Relaxed surfaces of TlIn3Se4 (I422)

Miller indices refer to the conventional cell with roughly a = 8.0 Å, c = 6.8 Å. A slab's termination, or an adsorbate's site, needn't be the most stable one. Unless it was free, the lattice is the bulk crystal's, which may come from another functional.

A (110) slab (18 In, 24 Se and 6 Tl atoms), relaxed in r2SCAN+rVV10 with the first 24 atoms held:
48
Lattice="6.8253 0 0 0 11.3771 0 0 0 31.4656" pbc="T T F"
Se 5.119 2.844 12.029
Se 1.706 8.533 12.029
In 0 0 12.889
Tl 3.413 0 12.889
Tl 0 5.689 12.889
In 3.413 5.689 12.889
Se 1.706 2.844 13.748
Se 5.119 8.533 13.748
Se 5.119 0.859 15.733
In 0 2.844 15.733
In 3.413 2.844 15.733
Se 5.119 4.829 15.733
Se 1.706 6.548 15.733
In 0 8.533 15.733
In 3.413 8.533 15.733
Se 1.706 10.518 15.733
Se 1.706 2.844 17.718
Se 5.119 8.533 17.718
Tl 0 0 18.577
In 3.413 0 18.577
In 0 5.689 18.577
Tl 3.413 5.689 18.577
Se 5.119 2.844 19.436
Se 1.706 8.533 19.436
Tl 0 0 7.536
In 0 5.689 7.618
Se 5.258 2.875 8.063
Se 1.567 8.502 8.063
In 3.483 2.848 9.942
In 3.342 8.529 9.942
Se 1.744 0.872 10.017
Se 1.736 4.827 10.011
Se 5.089 6.55 10.011
Se 5.081 10.505 10.017
In 0.042 2.841 10.119
In 6.783 8.536 10.119
In 0.042 2.847 21.347
In 6.783 8.53 21.347
Se 1.744 4.816 21.448
Se 5.081 6.561 21.448
Se 1.736 0.861 21.455
In 3.483 2.841 21.524
In 3.342 8.537 21.524
Se 5.089 10.516 21.455
Se 5.258 2.813 23.403
Se 1.567 8.564 23.403
In 0 0 23.848
Tl 0 5.689 23.93

A (110) slab (9 In, 12 Se and 3 Tl atoms), relaxed in r2SCAN+rVV10 with the first 11 atoms held:
24
Lattice="6.6337 0 0 -3.1225 5.8529 0 0 0 30.6063" pbc="T T F"
Se 3.317 0 12.029
In 0 0 12.889
Tl 1.756 2.926 12.889
Se -1.561 2.926 13.748
Se 1.615 1.021 15.733
In 4.195 1.463 15.733
In -0.683 4.39 15.733
Se 1.896 4.832 15.733
Se -1.561 2.926 17.718
Tl 0 0 18.577
In 1.756 2.926 18.577
Tl 0 0 7.231
In 1.756 2.926 7.396
Se 3.317 0 8.013
Se 0.16 1.932 9.903
Se 3.351 3.921 9.903
In 4.211 1.436 10.066
In -0.7 4.417 10.066
Se 3.317 0 19.148
Se 0.171 1.96 21.093
Se 3.34 3.893 21.093
In 4.232 1.421 21.248
In -0.72 4.432 21.248
Se 3.317 0 23.142

A (100) slab (9 In, 12 Se and 3 Tl atoms), relaxed in r2SCAN+rVV10 with the first 8 atoms held:
24
Lattice="6.8253 0 0 0 8.0448 0 0 0 25.2519" pbc="T T F"
Se 5.119 1.404 11.222
Se 1.706 6.641 11.222
In 0 0 12.626
In 3.413 0 12.626
In 0 4.022 12.626
Tl 3.413 4.022 12.626
Se 1.706 1.404 14.03
Se 5.119 6.641 14.03
Se 5.112 2.591 7.259
Se 1.713 5.454 7.259
Tl 0 0 8.632
In 0 4.022 8.555
In 3.413 4.022 8.578
In 3.413 0 8.851
Se 1.701 2.599 10.02
Se 5.124 5.446 10.02
Se 5.124 2.599 15.232
Se 1.701 5.446 15.232
In 3.413 0 16.4
Tl 0 0 16.62
In 0 4.022 16.697
In 3.413 4.022 16.674
Se 1.713 2.591 17.993
Se 5.112 5.454 17.993

A (310) slab (12 In, 16 Se and 4 Tl atoms), relaxed in r2SCAN+rVV10 with the first 10 atoms held:
32
Lattice="6.8253 0 0 -3.4126 12.72 0 0 0 25.5827" pbc="T T F"
In 0 3.816 11.519
In 3.413 3.816 11.519
Se 1.706 9.792 12.288
Se 1.706 5.591 12.407
In 0 0 12.791
Tl 3.413 0 12.791
Se -1.706 7.129 13.176
Se 5.119 2.928 13.295
In 0 8.904 14.063
In 3.413 8.904 14.063
Se -1.721 12.409 7.332
Se 1.698 9.846 8.231
In 0.018 11.73 9.024
In 3.472 11.58 9.083
Se 5.114 4.669 9.789
In 0.389 8.243 10.118
Se 5.199 0.563 10.164
Tl 4.008 7.53 10.231
Se 1.7 2.005 10.813
Se -1.628 10.636 10.911
Se 1.653 2.207 15.041
In 2.959 5.072 14.963
Se -1.707 10.612 15.126
Tl -0.586 4.863 15.421
Se 1.714 7.988 15.84
Se 1.614 12.186 15.931
In -0.029 1.225 16.8
In 3.389 1.406 16.796
In -0.424 10.576 17.722
Se 5.164 2.979 17.76
Tl 2.821 10.068 17.797
Se 1.722 0.277 18.5
